Relaxed structures from a DFT study of Ta on Al's site in GaAlAs2 (P-4m2)

They can include metastable forms and reference structures, such as a clean host or a free molecule. Learned potentials proposed many of the starting structures, and made any amorphous part.

A periodic cell (Al11As24Ga12Ta, charge +2), relaxed in r2SCAN:
48
Lattice="-4.0142 -8.0284 -5.6691 4.0142 -8.0284 5.6691 -8.0284 4.0142 5.6691" pbc="T T T"
Al -6.06 -6.024 -2.799
Ta -2.02 -6.011 -2.803
As -2.012 -12.045 -1.424
As -6.034 -8.038 -1.431
As -2.013 -8.049 -1.412
As -6.035 -4 -1.43
As -2.003 -3.969 -1.4
Ga -4.085 -8.028 0.041
Ga -8.044 -4.081 -0.034
Ga -4.076 -4.015 0.037
As -0.014 -14.047 1.418
As -4.01 -10.043 1.419
As -0.01 -10.026 1.431
As -8.01 -6.037 1.419
As -4.005 -6.022 1.429
As -0.003 -6.017 1.442
As -8.053 -2.009 1.415
As -4.03 -2.003 1.424
As -0.02 -1.998 1.432
Al -6.02 -10.035 2.819
Al -2.018 -10.019 2.838
Al -10.027 -6.057 2.786
Al -6.013 -6.025 2.836
Al -2.026 -2.023 2.844
Al -2.01 -6.019 2.851
Al -6.01 -2.02 2.874
As -6.022 -12.039 4.226
As -6.021 -8.037 4.23
As -6.01 -4.032 4.248
As -2.006 -4.017 4.245
As -6.006 0.007 4.234
As -1.999 -8.03 4.251
As 1.989 -8.022 4.255
Ga -8.018 -7.963 5.632
Ga -4.019 -7.966 5.629
Ga -8.018 3.963 5.623
Ga -0.007 -8.027 5.682
Ga -7.973 -3.999 5.698
Ga -4 -4.009 5.669
Ga -0.005 -4.006 5.661
Ga -7.957 -0.005 5.701
Ga -4.013 -0.017 5.672
As -3.988 -6.014 7.087
As 0.013 -6.012 7.072
As -4.013 -2.014 7.09
Al -6.005 -5.975 8.455
Al -1.983 -6.02 8.494
Al -6.007 -2.007 8.499

A periodic cell (Al11As24Ga12Ta, atomic moments summing to 1.3 μB), relaxed in r2SCAN:
48
Lattice="-4.0142 -8.0284 -5.6691 4.0142 -8.0284 5.6691 -8.0284 4.0142 5.6691" pbc="T T T"
Al -6.045 -6.025 -2.837
Ta -2.012 -6.016 -2.819
As -2.022 -12.046 -1.435
As -2.006 -8.09 -1.364
As -6.024 -8.023 -1.421
As -6.011 -4.019 -1.433
As -2.001 -3.944 -1.367
Ga -4.035 -8.041 0.035
Ga 0.022 -8.042 0.031
Ga -8.017 -4.034 -0.023
Ga -4.029 -3.994 0.034
As -0.057 -14.052 1.375
As -4.025 -10.05 1.439
As 0.001 -10.053 1.43
As -8.027 -6.025 1.413
As -4.018 -6.016 1.43
As 0.005 -6.014 1.421
As -7.977 -2.008 1.381
As -4.01 -1.988 1.44
As 0.003 -1.988 1.432
Al -6.033 -10.043 2.841
Al -2.006 -10.039 2.835
Al -10.029 -6.032 2.828
Al -6.026 -6.016 2.834
Al -2 -6.01 2.827
Al -1.999 -2 2.846
Al -6.007 -2.003 2.851
As -6.027 -12.053 4.238
As -6.025 -8.025 4.232
As -1.994 -8.021 4.223
As 1.995 -8.022 4.235
As -6.021 -4.016 4.249
As -2.005 -4.011 4.244
As -6.022 0.007 4.246
Ga -8.039 -8.009 5.638
Ga -4 -8.017 5.637
Ga -0.002 -8.029 5.669
Ga -4.011 -4.015 5.667
Ga -0.003 -4.013 5.67
Ga -8.004 0.023 5.697
Ga -4.016 -0.002 5.667
As -4.016 -6.025 7.075
As -0.014 -6.024 7.082
As -4.016 -2.01 7.086
Al -6.015 -6.004 8.493
Al -2.016 -6.024 8.496
Al -6.022 -2.005 8.498
Ga -4.026 -4.036 11.31

A periodic cell (Al11As24Ga12Ta, charge -2), relaxed in r2SCAN:
48
Lattice="-4.0142 -8.0284 -5.6691 4.0142 -8.0284 5.6691 -8.0284 4.0142 5.6691" pbc="T T T"
Al -6.019 -6.046 -2.85
Ta -2.048 -6.024 -2.873
Al -2.016 -10.019 -2.823
As -2.022 -12.042 -1.454
As -6 -8.031 -1.403
As -1.999 -8.03 -1.413
As -5.982 -4.045 -1.449
As -1.981 -4.022 -1.405
Ga -0.018 -8.069 0.028
Ga -7.988 -4.03 -0.021
Ga -3.974 -4.014 0.033
Ga 0.005 -3.996 0.025
Ga -3.964 -8.052 0.056
As -0.062 -14.086 1.348
As -4.024 -10.082 1.443
As 0.007 -10.086 1.419
As -8.047 -6.037 1.41
As -4.035 -6.02 1.445
As 0.002 -6.024 1.407
As -8.032 -2.025 1.397
As -4.029 -1.992 1.442
As -0.007 -1.996 1.427
Al -6.034 -10.063 2.832
Al -1.989 -10.074 2.822
Al -6.041 -6.028 2.829
Al -1.996 -6.016 2.81
Al 1.99 -6.033 2.833
Al -6.042 -2.013 2.835
Al -2.006 -1.996 2.844
As -6.019 -12.074 4.22
As 2.008 -8.06 4.204
As -6.022 -8.037 4.211
As -1.972 -8.034 4.181
As -6.033 -4.026 4.245
As -2.004 -4.018 4.241
As -6.027 -0.003 4.237
Ga -3.971 -8.06 5.627
Ga -8.031 -8.038 5.636
Ga -8.03 3.964 5.631
Ga 0.016 -8.045 5.654
Ga -4.024 -4.037 5.665
Ga 0.01 -4.034 5.673
Ga -4.014 -0.005 5.662
As -4.024 -6.048 7.057
As -0.01 -6.048 7.077
As -4.024 -2.023 7.077
Al -6.01 -6.066 8.501
Al -2.023 -6.037 8.479

A periodic cell (Al11As24Ga12Ta, charge -2, atomic moments summing to 1.2 μB), relaxed in r2SCAN:
48
Lattice="-4.0142 -8.0284 -5.6691 4.0142 -8.0284 5.6691 -8.0284 4.0142 5.6691" pbc="T T T"
Ta -2.179 -6.008 -2.912
Al -2.007 -9.978 -2.817
Al -6.043 -6.028 -2.819
As -2.024 -12.017 -1.461
As -5.999 -8.016 -1.389
As -1.976 -7.997 -1.401
As -5.987 -4.027 -1.425
As -1.971 -4.02 -1.408
Ga -3.993 -12.044 0.021
Ga 0 -8.057 0.035
Ga -8.025 -8.008 0.008
Ga -3.958 -8.039 0.048
Ga -7.985 -3.979 0.013
Ga -3.963 -3.997 0.024
Ga 0.003 -3.968 0.038
As -0.191 -14.062 1.28
As 0.004 -10.085 1.433
As -8.039 -6.009 1.432
As -4.019 -6.006 1.45
As 0.018 -6.011 1.409
As -4.017 -10.057 1.463
As -8.05 -2.01 1.474
As -4.013 -1.986 1.457
As 0.005 -1.956 1.452
Al -1.986 -10.063 2.841
Al 2.005 -10.082 2.831
Al -6.027 -10.049 2.843
Al -6.023 -6.01 2.837
Al -1.981 -6.01 2.82
Al 2.004 -6.019 2.829
Al -6.035 -1.993 2.845
Al -1.998 -1.972 2.854
As -6.01 -12.061 4.232
As 2.003 -8.054 4.2
As -6.013 -8.023 4.219
As -1.976 -8.027 4.207
As -6.024 -4.008 4.25
As -1.987 -4.005 4.243
As -6.028 0.008 4.256
Ga -8.03 -8.009 5.62
Ga -3.975 -8.081 5.66
Ga 0.02 -8.039 5.668
Ga -4.01 -4.027 5.664
As -4.031 -6.041 7.072
As -0.029 -6.037 7.095
As -4.012 -2.009 7.083
Al -2.035 -6.031 8.496
Ga -4.013 -4.048 11.29

A periodic cell (Al11As24Ga12Ta, charge -4), relaxed in r2SCAN:
48
Lattice="-4.0142 -8.0284 -5.6691 4.0142 -8.0284 5.6691 -8.0284 4.0142 5.6691" pbc="T T T"
Ta -2.903 -6.02 -3.434
Al -2.139 -10.108 -2.798
Al -5.485 -6.037 -2.488
As -2.167 -7.943 -1.627
As -2.135 -4.1 -1.625
As -1.912 -12.053 -1.395
As -6.071 -8.105 -1.3
As -5.993 -3.945 -1.346
Ga -0.18 -7.986 -0.142
Ga -0.178 -4.054 -0.121
Ga -3.922 -12.142 0.013
Ga -3.969 -8.097 0.015
Ga -8.008 -3.922 0.008
Ga -3.935 -3.936 -0.003
Ga -11.3 -3.989 0.541
As -0.813 -14.014 0.764
As -0.031 -9.931 1.349
As -0.041 -6.025 1.348
As -4.008 -10.102 1.442
As -8.123 -5.986 1.419
As -4.025 -6.001 1.375
As -0.093 -2.108 1.377
As -8.266 -1.978 1.474
As -4.054 -1.949 1.457
Al -6.033 -10.047 2.826
Al -1.976 -10.041 2.835
Al -6.047 -5.984 2.765
Al -2.019 -6.014 2.812
Al -6.149 -1.98 2.765
Al 1.918 -9.963 2.874
Al 1.912 -6.039 2.906
Al -2.042 -2.009 2.868
As -5.911 -7.981 4.141
As -5.949 -12.087 4.164
As -1.909 -8.016 4.234
As -6.09 -3.989 4.203
As -6.104 0.002 4.228
As 2.149 -8.036 4.302
As -2.009 -4.03 4.276
Ga -3.922 -8.081 5.64
Ga 0.131 -7.963 5.674
Ga -4.058 -4.028 5.664
Ga -4.105 -0.004 5.707
Ga -7.172 -8.042 6.245
As -4.076 -6.045 7.081
As -4.094 -2.022 7.123
As 0.117 -6.053 7.229
Al -1.999 -6.048 8.424

A periodic cell (Al11As24Ga12Ta, charge -3, atomic moments summing to 0.6 μB), relaxed in r2SCAN:
48
Lattice="-4.0142 -8.0284 -5.6691 4.0142 -8.0284 5.6691 -8.0284 4.0142 5.6691" pbc="T T T"
Ta -2.777 -6.014 -3.376
Al -2.101 -10.129 -2.765
Al -6.022 -6.038 -2.698
As -2.115 -7.956 -1.593
As -2.079 -4.084 -1.597
As -5.977 -3.981 -1.397
As -1.866 -12.071 -1.349
As -6.067 -8.072 -1.347
Ga -0.136 -7.979 -0.108
Ga -0.127 -4.058 -0.091
Ga -3.924 -12.092 -0.029
Ga -3.971 -8.052 -0.004
Ga -3.929 -3.976 -0.024
Ga -7.985 -3.941 -0.016
Ga -11.223 -4.009 0.625
As -0.765 -14.05 0.905
As -4.015 -10.071 1.416
As -0.015 -9.932 1.368
As -8.111 -5.988 1.418
As -4.024 -5.997 1.393
As -0.014 -6.02 1.373
As -0.054 -2.114 1.409
As -8.226 -1.981 1.43
As -4.054 -1.979 1.423
Al -6.031 -10.038 2.819
Al -1.982 -10.037 2.81
Al -6.052 -5.988 2.778
Al -2.005 -6.01 2.808
Al -6.137 -1.994 2.76
Al -2.039 -2.013 2.845
Al 1.923 -9.942 2.892
Al 1.936 -6.036 2.924
As -5.957 -12.064 4.181
As -5.929 -7.988 4.152
As -1.917 -8.017 4.217
As -6.077 -3.988 4.207
As -6.087 -0.01 4.223
As 2.174 -8.024 4.329
As -2.016 -4.025 4.269
Ga -3.925 -8.068 5.618
Ga 0.125 -8.006 5.631
Ga -4.054 -4.019 5.672
Ga -4.09 -0.003 5.703
Ga -7.167 -8.038 6.274
As -4.099 -6.043 7.074
As -0.04 -6.046 7.145
As -4.083 -2.016 7.12
Al -2.077 -6.034 8.467

A periodic cell (Al11As24Ga12Ta, charge -1, atomic moments summing to 0.7 μB), relaxed in r2SCAN:
48
Lattice="-4.0142 -8.0284 -5.6691 4.0142 -8.0284 5.6691 -8.0284 4.0142 5.6691" pbc="T T T"
Al -6.037 -6.025 -2.839
Ta -2.036 -6.006 -2.821
As -2.012 -12.034 -1.442
As -1.995 -8.064 -1.393
As -6.009 -8.016 -1.414
As -5.997 -4.02 -1.445
As -1.984 -3.952 -1.39
Ga -4.002 -12.037 0.003
Ga 0.011 -8.056 0.022
Ga -8.022 -8.02 -0.003
Ga -3.997 -8.04 0.04
Ga -7.999 -4.012 -0.019
Ga -4.001 -3.99 0.027
As -0.061 -14.063 1.384
As -4.019 -10.053 1.448
As 0.008 -10.064 1.427
As -8.032 -6.02 1.415
As -4.022 -6.007 1.438
As 0.012 -6.014 1.414
As -8.016 -2.009 1.408
As -4.024 -1.981 1.445
As 0 -1.985 1.436
Al -6.028 -10.046 2.836
Al -1.989 -10.048 2.828
Al -10.03 -6.016 2.83
Al -6.026 -6.013 2.83
Al -1.992 -6.005 2.816
Al -6.029 -1.998 2.844
Al -2.003 -1.986 2.844
As -6.021 -12.057 4.225
As -6.019 -8.022 4.215
As -1.977 -8.02 4.198
As 2.009 -8.03 4.218
As -6.019 -4.011 4.244
As -1.994 -4.005 4.237
As -6.018 0.01 4.242
Ga -8.022 -8.03 5.639
Ga -3.98 -8.045 5.63
Ga 0.012 -8.031 5.657
Ga -4.007 -4.02 5.66
Ga -8.006 0.03 5.692
As -4.015 -6.032 7.063
As -0.012 -6.028 7.078
As -4.01 -2.01 7.078
Al -6.006 -6.017 8.485
Al -2.017 -6.023 8.486
Al -6.018 -2.001 8.493
Ga -4.014 -4.032 11.307

A periodic cell (Al11As24Ga12Ta, charge -1, atomic moments summing to 1.7 μB), relaxed in r2SCAN:
48
Lattice="-4.0142 -8.0284 -5.6691 4.0142 -8.0284 5.6691 -8.0284 4.0142 5.6691" pbc="T T T"
Ta -2.113 -6.021 -2.919
Al -1.994 -9.997 -2.813
Al -6.056 -6.023 -2.827
As -2.029 -12.029 -1.452
As -6.014 -8.019 -1.408
As -1.968 -8.021 -1.378
As -6.002 -4.025 -1.419
As -1.974 -4.018 -1.387
Ga -4.011 -12.043 0.011
Ga -8.029 -8.019 0.003
Ga -3.99 -8.041 0.017
Ga 0.015 -8.049 0.043
Ga -8.008 -4.014 -0.007
Ga -3.984 -3.991 0.014
Ga 0.009 -3.975 0.041
As -0.167 -14.044 1.3
As 0.003 -10.074 1.444
As -4.02 -10.048 1.447
As -8.025 -6.018 1.427
As -4.01 -6.014 1.422
As 0.016 -6.013 1.416
As -7.975 -2.012 1.415
As 0.025 -1.96 1.447
As -3.992 -1.991 1.451
Al -2.003 -10.053 2.846
Al 2.003 -10.073 2.846
Al -6.028 -10.045 2.846
Al -6.012 -6.011 2.835
Al -1.99 -6.011 2.822
Al 2.003 -6.02 2.832
Al -1.983 -1.985 2.848
Al -6.01 -1.999 2.851
As -6.025 -12.057 4.242
As -6.026 -8.023 4.232
As -1.987 -8.022 4.224
As 1.994 -8.043 4.215
As -1.998 -4.009 4.244
As -6.023 -4.012 4.253
As -6.029 0.006 4.258
Ga -8.052 -7.994 5.629
Ga -3.995 -8.046 5.645
Ga 0.01 -8.037 5.676
Ga -4.012 -4.022 5.667
As -4.03 -6.036 7.077
As -0.034 -6.029 7.09
As -4.014 -2.009 7.089
Al -2.033 -6.032 8.502
Ga -4.032 -4.038 11.302

A periodic cell (Al11As24Ga12Ta, charge +1, atomic moments summing to 0.7 μB), relaxed in r2SCAN:
48
Lattice="-4.0142 -8.0284 -5.6691 4.0142 -8.0284 5.6691 -8.0284 4.0142 5.6691" pbc="T T T"
Al -6.037 -6.028 -2.819
Ta -2.007 -6.012 -2.813
As -2.015 -12.034 -1.43
As -1.996 -8.064 -1.36
As -6.03 -8.03 -1.423
As -6.022 -4.014 -1.44
As -2.017 -3.962 -1.358
Ga -4.013 -12.035 -0.001
Ga -4.061 -8.03 0.04
Ga -8.032 -4.071 -0.045
Ga -4.067 -4.004 0.043
As -0.021 -14.038 1.375
As -4.017 -10.043 1.429
As 0.004 -10.043 1.439
As -8.029 -6.034 1.412
As -4.015 -6.017 1.436
As 0.011 -6.013 1.43
As -8.017 -2.024 1.36
As -4.037 -1.993 1.436
As -0.016 -1.992 1.443
Al -6.027 -10.039 2.829
Al -2.01 -10.03 2.835
Al -10.031 -6.031 2.81
Al -6.027 -6.018 2.831
Al -1.999 -6.013 2.836
Al -2.026 -2.011 2.85
Al -6.027 -2.009 2.865
As -6.03 -12.053 4.223
As -6.022 -8.027 4.226
As -1.995 -8.025 4.233
As 1.998 -8.026 4.248
As -6.016 -4.022 4.247
As -2.002 -4.015 4.246
As -6.024 0.007 4.242
Ga -8.026 -7.976 5.628
Ga -4.007 -7.989 5.628
Ga -8.027 3.974 5.635
Ga -0.005 -8.029 5.674
Ga -7.977 -4.021 5.711
Ga -4.005 -4.014 5.665
Ga -7.985 0.017 5.706
Ga -4.021 -0.014 5.667
As -4.003 -6.021 7.081
As 0.011 -6.02 7.077
As -4.014 -2.015 7.086
Al -6.004 -6.001 8.481
Al -1.996 -6.028 8.489
Al -6.009 -2.003 8.502

A periodic cell (Al23As48Ga24Ta, charge -1, atomic moments summing to 0.8 μB), relaxed in r2SCAN:
96
Lattice="8.0284 0 -11.3381 4.0142 12.0426 -5.6691 8.0284 4.0142 11.3381" pbc="T T T"
Al 10.049 10.036 -14.165
As 10.041 8.029 -12.757
As 10.046 12.043 -12.754
As 14.059 12.019 -12.757
Ga 8.033 8.018 -11.336
Ga 12.047 8.015 -11.33
Ga 8.04 12.037 -11.339
Ga 12.063 12.02 -11.319
As 7.979 2.006 -9.939
As 8.036 6.019 -9.914
As 12.044 6.017 -9.914
As 8.033 10.031 -9.913
As 12.047 10.012 -9.894
As 16.059 14.035 -9.907
Ta 10.03 2.033 -8.505
Al 6.034 6.014 -8.497
Al 10.043 6.046 -8.506
Al 6.026 10.033 -8.502
Al 10.045 10.03 -8.505
Al 14.05 10.021 -8.486
Al 14.056 14.044 -8.499
As 6.028 4.015 -7.084
As 10.044 4.075 -7.055
As 6.029 8.028 -7.09
As 10.035 8.044 -7.087
As 14.053 8.02 -7.08
As 6.028 12.04 -7.095
As 10.051 12.044 -7.12
As 14.053 12.041 -7.09
Ga 4.027 4.009 -5.662
Ga 4.023 8.024 -5.667
Ga 8.036 8.026 -5.661
Ga 12.041 8.028 -5.667
Ga 8.058 12.034 -5.684
Ga 12.041 12.046 -5.679
Ga 16.061 12.038 -5.672
Ga 8.032 4.015 -5.638
Ga 12.055 4.021 -5.636
As 4.024 2.004 -4.24
As 8.035 2.003 -4.23
As 4.02 6.023 -4.24
As 8.028 6.032 -4.227
As 12.05 6.039 -4.222
As 4.022 10.031 -4.244
As 8.032 10.034 -4.241
As 12.036 10.045 -4.25
As 16.061 10.041 -4.24
As 16.072 14.048 -4.239
As 12.06 14.051 -4.241
Al 2.019 2.002 -2.83
Al 6.035 2.007 -2.838
Al 2.013 6.018 -2.829
Al 6.028 6.027 -2.829
Al 10.036 6.02 -2.822
Al 14.057 6.024 -2.827
Al 6.029 10.018 -2.831
Al 10.033 10.033 -2.831
Al 14.042 10.039 -2.844
Al 10.058 14.04 -2.824
Al 14.063 14.043 -2.83
As 2.014 4.018 -1.432
As 6.04 4.021 -1.442
As 10.037 4.011 -1.416
As 14.04 4.004 -1.437
As 6.019 8.024 -1.413
As 10.032 8.031 -1.414
As 14.035 8.042 -1.435
As 10.037 12.038 -1.417
As 14.052 12.038 -1.419
Ga 4.038 4.004 -0.016
Ga 8.03 4.01 0.002
Ga 12.045 4.01 0.004
Ga 8.025 8.019 0.009
Ga 12.039 8.03 0.004
Ga 16.048 8.03 -0.027
Ga 8.027 12.005 0.015
Ga 12.04 12.035 -0.002
As 4.058 1.994 1.416
As 8.023 6.016 1.435
As 12.034 6.024 1.429
As 12.051 10.037 1.435
As 12.044 14.046 1.427
As 8.038 10.013 1.459
Al 6.013 6.014 2.84
Al 10.031 6.011 2.841
Al 14.034 6.016 2.845
Al 10.031 14.036 2.83
Al 10.049 10.018 2.854
As 6.023 4.013 4.251
As 10.038 4.007 4.256
As 10.045 8.015 4.263
As 10.046 12.037 4.251
Ga 8.028 4.012 5.673
Ga 8.032 8.023 5.679
Ga 12.032 16.043 5.65
As 8.037 6.021 7.105

A periodic cell (Al23As48Ga24Ta, charge +2), relaxed in r2SCAN:
96
Lattice="8.0284 0 -11.3381 4.0142 12.0426 -5.6691 8.0284 4.0142 11.3381" pbc="T T T"
As 10.029 8.031 -12.77
As 10.019 12.035 -12.764
As 14.052 12.029 -12.731
Ga 12.033 8.04 -11.362
Ga 11.967 12.046 -11.293
As 8.016 2.01 -9.947
As 8.017 6.039 -9.921
As 12.056 6.042 -9.919
As 8.026 10.034 -9.921
As 12.046 10.026 -9.916
As 16.061 14.051 -9.897
Ta 10.036 2.01 -8.506
Al 10.035 6.059 -8.548
Al 10.026 10.033 -8.512
Al 14.05 10.046 -8.498
Al 14.052 14.052 -8.483
As 6.004 4.023 -7.095
As 10.038 4.032 -7.061
As 6.014 8.029 -7.1
As 10.04 8.024 -7.093
As 14.053 8.035 -7.099
As 6.02 12.044 -7.113
As 10.044 12.043 -7.091
As 14.046 12.046 -7.087
Ga 8.02 8.018 -5.695
Ga 12.054 8.031 -5.68
Ga 8.023 11.965 -5.715
Ga 12.048 12.034 -5.662
Ga 16.053 12.041 -5.672
Ga 7.95 4.01 -5.621
Ga 12.126 4.014 -5.621
As 4.008 2.009 -4.261
As 4.013 6.022 -4.253
As 16.053 10.038 -4.254
As 12.038 14.049 -4.26
As 16.041 14.046 -4.252
As 8.026 2.007 -4.225
As 8.034 6.031 -4.246
As 12.04 6.033 -4.246
As 4 10.016 -4.248
As 8.04 10.012 -4.249
As 12.047 10.025 -4.249
Al 6.019 9.999 -2.876
Al 18.058 10.049 -2.854
Al 5.996 2.007 -2.836
Al 6.012 6.025 -2.844
Al 10.037 6.014 -2.829
Al 14.063 6.02 -2.844
Al 10.049 10.024 -2.838
Al 14.055 10.039 -2.84
Al 18.043 14.045 -2.843
Al 10.077 14.05 -2.8
Al 14.042 14.053 -2.833
As 2.008 4.018 -1.445
As 6.033 4.014 -1.426
As 10.036 4.016 -1.415
As 14.039 4.022 -1.423
As 6.026 8.033 -1.424
As 10.04 8.024 -1.429
As 14.034 8.024 -1.429
As 10.052 12.033 -1.427
As 14.047 12.044 -1.431
Ga 4.012 4.092 -0.05
Ga 16.057 8.104 -0.054
Ga 8.033 4.024 0.008
Ga 12.038 4.009 0.008
Ga 8.038 8.022 -0.011
Ga 12.036 8.036 0.003
Ga 8.108 12.042 0.049
Ga 12.06 12.043 0.004
Ga 16.05 12.058 -0.017
As 4.031 2.008 1.39
As 8.037 6.028 1.42
As 12.045 6.024 1.411
As 8.021 10.021 1.42
As 12.038 10.039 1.418
As 12.042 14.05 1.416
Al 6.037 6.036 2.831
Al 10.041 6.027 2.836
Al 10.037 10.04 2.832
Al 14.037 10.042 2.828
Al 10.055 14.046 2.844
Al 14.046 14.039 2.819
Al 14.009 6.022 2.865
As 6.04 4.028 4.241
As 10.035 4.019 4.24
As 10.026 8.033 4.239
As 10.029 12.041 4.244
Ga 12.045 15.982 5.622
Ga 8.047 4.015 5.674
Ga 12.024 4.011 5.671
Ga 8.025 8.037 5.664
Ga 12.02 8.035 5.666
Ga 12.035 12.027 5.653
As 8.028 6.026 7.076
Al 10.031 6.024 8.48

A periodic cell (Al23As48Ga24Ta, atomic moments summing to 1.3 μB), relaxed in r2SCAN:
96
Lattice="8.0284 0 -11.3381 4.0142 12.0426 -5.6691 8.0284 4.0142 11.3381" pbc="T T T"
Al 10.043 10.035 -14.171
As 10.036 8.028 -12.759
As 10.037 12.041 -12.755
As 14.055 11.991 -12.719
Ga 8.03 8.029 -11.337
Ga 12.04 8.027 -11.337
Ga 8.029 12.041 -11.338
Ga 12.033 12.033 -11.314
As 7.978 2.011 -9.954
As 8.035 6.027 -9.914
As 12.045 6.027 -9.913
As 8.03 10.037 -9.915
As 12.043 10.025 -9.904
As 16.059 14.049 -9.909
Ta 10.041 2.004 -8.505
Al 6.03 6.02 -8.501
Al 10.04 6.045 -8.503
Al 6.023 10.033 -8.505
Al 10.036 10.034 -8.504
Al 14.053 10.031 -8.496
Al 14.055 14.048 -8.499
As 6.022 4.015 -7.087
As 6.024 8.029 -7.089
As 10.037 8.041 -7.082
As 14.052 8.027 -7.084
As 6.023 12.041 -7.094
As 10.047 12.042 -7.104
As 14.054 12.042 -7.088
As 10.041 4.06 -7.048
Ga 4.019 4.016 -5.664
Ga 4.017 8.027 -5.668
Ga 8.03 8.033 -5.667
Ga 12.045 8.033 -5.666
Ga 8.043 12.027 -5.691
Ga 12.045 12.048 -5.673
Ga 16.061 12.043 -5.669
Ga 8.014 4.026 -5.643
Ga 12.063 4.027 -5.64
As 4.02 2.009 -4.246
As 8.033 2.011 -4.238
As 4.017 6.026 -4.244
As 8.029 6.036 -4.236
As 12.052 6.039 -4.229
As 4.019 10.035 -4.246
As 8.031 10.039 -4.243
As 12.041 10.046 -4.249
As 16.059 10.042 -4.245
As 12.064 14.054 -4.246
As 16.067 14.054 -4.246
Al 2.014 2.005 -2.835
Al 6.025 2.007 -2.837
Al 2.009 6.02 -2.835
Al 6.022 6.023 -2.834
Al 10.038 6.023 -2.827
Al 14.06 6.025 -2.828
Al 6.024 10.009 -2.833
Al 10.038 10.035 -2.834
Al 14.047 10.043 -2.841
Al 10.066 14.047 -2.828
Al 14.064 14.049 -2.832
As 2.009 4.014 -1.425
As 6.035 4.018 -1.432
As 10.037 4.014 -1.418
As 14.04 4.008 -1.432
As 6.019 8.015 -1.411
As 10.033 8.031 -1.416
As 14.037 8.04 -1.43
As 10.042 12.04 -1.418
As 14.052 12.043 -1.419
Ga 4.028 4.033 -0.021
Ga 8.031 4.017 0.003
Ga 12.042 4.016 0.001
Ga 8.028 8.024 0.005
Ga 12.038 8.035 0.004
Ga 16.045 8.047 -0.023
Ga 8.05 12.026 0.025
Ga 12.046 12.041 0.002
As 4.072 2.009 1.385
As 8.026 6.022 1.429
As 12.03 6.027 1.422
As 8.04 10.023 1.443
As 12.05 10.04 1.429
As 12.045 14.052 1.423
Al 6.02 6.02 2.839
Al 10.03 6.02 2.839
Al 14.028 6.019 2.839
Al 10.048 10.027 2.847
Al 10.037 14.04 2.831
As 6.025 4.015 4.252
As 10.037 4.014 4.251
As 10.039 8.024 4.258
As 10.04 12.04 4.251
Ga 12.032 16.039 5.648
Ga 8.032 4.017 5.672
Ga 8.03 8.03 5.674
As 8.035 6.026 7.096

A periodic cell (Al23As48Ga24Ta, charge -1, atomic moments summing to 0.7 μB), relaxed in r2SCAN:
96
Lattice="8.0284 0 -11.3381 4.0142 12.0426 -5.6691 8.0284 4.0142 11.3381" pbc="T T T"
Al 10.05 10.036 -14.168
As 10.044 8.028 -12.755
As 10.047 12.04 -12.754
As 14.051 12.001 -12.754
Ga 8.034 8.017 -11.335
Ga 12.052 8.021 -11.326
Ga 8.044 12.036 -11.336
Ga 12.06 12.018 -11.317
As 7.993 2.008 -9.922
As 8.033 6.016 -9.915
As 12.045 6.013 -9.916
As 8.03 10.028 -9.918
As 12.042 10.015 -9.892
As 16.059 14.039 -9.91
Ta 10.041 2.008 -8.498
Al 6.034 6.014 -8.494
Al 10.041 6.041 -8.505
Al 6.027 10.036 -8.5
Al 10.037 10.035 -8.503
Al 14.055 10.024 -8.491
Al 14.054 14.048 -8.502
As 6.037 4.01 -7.08
As 10.041 4.058 -7.079
As 6.027 8.027 -7.087
As 10.035 8.041 -7.09
As 14.049 8.019 -7.078
As 6.028 12.036 -7.092
As 10.045 12.042 -7.109
As 14.055 12.041 -7.089
Ga 4.034 4.008 -5.659
Ga 4.022 8.028 -5.66
Ga 8.036 8.031 -5.663
Ga 12.037 8.019 -5.662
Ga 8.051 12.047 -5.675
Ga 12.04 12.046 -5.677
Ga 16.062 12.039 -5.668
Ga 8.047 4.03 -5.641
Ga 12.039 4.023 -5.644
As 4.019 10.038 -4.25
As 12.037 10.039 -4.256
As 4.022 2.001 -4.242
As 8.035 2.004 -4.242
As 4.018 6.02 -4.244
As 8.028 6.042 -4.225
As 12.052 6.028 -4.219
As 8.034 10.034 -4.249
As 16.06 10.034 -4.244
As 12.057 14.046 -4.242
As 16.07 14.05 -4.245
Al 2.017 2.002 -2.828
Al 6.035 2.006 -2.84
Al 2.013 6.019 -2.829
Al 6.026 6.027 -2.831
Al 10.037 6.025 -2.82
Al 14.057 6.027 -2.822
Al 6.026 10.017 -2.841
Al 10.034 10.036 -2.834
Al 14.041 10.046 -2.845
Al 10.056 14.045 -2.821
Al 14.063 14.05 -2.832
As 2.011 4.016 -1.429
As 6.037 4.019 -1.441
As 10.041 4.012 -1.415
As 14.046 3.998 -1.442
As 6.021 8.023 -1.417
As 10.033 8.033 -1.411
As 14.042 8.048 -1.436
As 10.035 12.035 -1.413
As 14.052 12.044 -1.418
Ga 4.036 4.005 -0.016
Ga 8.027 4.007 0
Ga 12.053 4.016 0
Ga 16.046 4.019 -0.013
Ga 8.024 8.023 0.01
Ga 12.044 8.025 0.003
Ga 16.047 8.024 -0.016
Ga 8.02 12.014 0.016
Ga 12.039 12.033 0.001
As 4.058 2.009 1.419
As 8.02 6.013 1.427
As 12.028 6.019 1.432
As 12.053 10.029 1.431
As 12.048 14.042 1.423
As 8.043 10.016 1.451
Al 6.014 6.012 2.843
Al 10.025 6.019 2.843
Al 14.035 6.019 2.843
Al 10.032 14.035 2.825
Al 10.049 10.023 2.851
As 6.02 4.01 4.261
As 10.044 4.013 4.256
As 10.047 8.021 4.266
As 10.046 12.037 4.254
Ga 8.029 4.011 5.672
Ga 8.032 8.021 5.679
As 8.035 6.015 7.102
